Relaxed structures: PbMoF6

In PbMoF6, every Mo atom was replaced by Cr, Sn or W. Each began in the structure of PbMoF6, and the atoms and the lattice relaxed within its symmetry.

PbMoF6 (R-3), spin-polarized, relaxed in vdW-DF (SIESTA) (doubtful: it relaxed to a cell whose proportions differ from the given one's by over 8%):
{"group": "R-3", "cell": {"a": 5.438, "c": 15.913}, "sites": [["F", "18f", 0.0214, 0.6263, 0.0915], ["Mo", "3b", 0, 0, 0.5], ["Pb", "3a", 0, 0, 0]]}

PbCrF6 (R-3), spin-polarized, relaxed in PBEsol (our DFT code) (doubtful):
{"group": "R-3", "cell": {"a": 5.37, "c": 14.741}, "sites": [["Cr", "3b", 0, 0, 0.5], ["F", "18f", 0.0134, 0.7295, 0.4282], ["Pb", "3a", 0, 0, 0]]}

PbCrF6 (R-3), spin-polarized, relaxed in r2SCAN (our DFT code):
{"group": "R-3", "cell": {"a": 5.273, "c": 14.768}, "sites": [["Cr", "3b", 0, 0, 0.5], ["F", "18f", 0.0351, 0.6301, 0.0947], ["Pb", "3a", 0, 0, 0]]}

PbWF6 (R-3), relaxed in vdW-DF (SIESTA):
{"group": "R-3", "cell": {"a": 5.413, "c": 16.274}, "sites": [["F", "18f", 0.0216, 0.6282, 0.0926], ["Pb", "3a", 0, 0, 0], ["W", "3b", 0, 0, 0.5]]}

PbCrF6 (R-3), held on the lattice of PbMoF6, spin-polarized, relaxed in PBEsol (our DFT code) (doubtful):
{"group": "R-3", "cell": {"a": 5.863, "c": 15.292}, "sites": [["Cr", "3b", 0, 0, 0.5], ["F", "18f", 0.0458, 0.5739, 0.2362], ["Pb", "3a", 0, 0, 0]]}

PbCrF6 (R-3), held on the lattice of PbMoF6, spin-polarized, relaxed in r2SCAN (our DFT code) (doubtful: it relaxed to a cell whose proportions differ from the given one's by over 8%):
{"group": "R-3", "cell": {"a": 5.407, "c": 15.912}, "sites": [["Cr", "3b", 0, 0, 0.5], ["F", "18f", 0.0164, 0.7349, 0.5678], ["Pb", "3a", 0, 0, 0]]}
